Relaxed structures from a DFT study of the gas-phase oxidative addition Ru(C2H5)Cp(CO) + CH3CH2I → Ru(C2H5)2CpI(CO)

They can include metastable forms and fragments. Learned potentials proposed many of the starting structures.

A free molecule (8 C, 10 H, 1 O and 1 Ru atoms, singlet), relaxed in ωB97X-D3(BJ):
20
pbc="F F F"
Ru 0.187 0.27 0.223
C -0.428 1.431 -1.387
H -0.691 2.482 -1.223
H -1.157 0.921 -2.028
C 0.994 1.15 -1.687
H 1.189 0.458 -2.516
H 1.658 2.024 -1.742
H 1.594 0.581 -0.749
C -1.141 -0.789 1.607
H -1.762 -0.291 2.348
C -1.531 -1.127 0.278
H -2.49 -0.892 -0.182
C -0.432 -1.784 -0.352
H -0.417 -2.177 -1.368
C 0.632 -1.888 0.613
H 1.602 -2.355 0.447
C 0.196 -1.29 1.819
H 0.767 -1.213 2.743
C 0.526 1.789 1.239
O 0.704 2.702 1.918

A free molecule (10 C, 15 H, 1 I, 1 O and 1 Ru atoms, singlet), relaxed in ωB97X-D3(BJ):
28
pbc="F F F"
Ru 0.163 -0.215 -0.276
C -0.182 -2.201 0.595
H 0.794 -2.641 0.835
H -0.579 -2.792 -0.238
C -1.11 -2.262 1.803
H -0.782 -1.614 2.631
H -1.139 -3.294 2.195
H -2.147 -1.989 1.555
C 1.949 1.005 -0.649
H 1.995 1.084 -1.742
H 2.829 0.42 -0.355
C 1.98 2.383 0.002
H 1.855 2.346 1.096
H 2.955 2.863 -0.194
H 1.21 3.06 -0.399
C -1.337 0.126 -1.966
H -1.226 -0.329 -2.948
C -0.779 1.366 -1.555
H -0.2 2.039 -2.185
C -1.098 1.565 -0.173
H -0.84 2.432 0.431
C -1.851 0.433 0.267
H -2.264 0.29 1.263
C -1.992 -0.456 -0.847
H -2.499 -1.42 -0.841
C 1.093 -0.215 1.321
O 1.658 -0.205 2.317
I 1.543 -1.78 -1.942
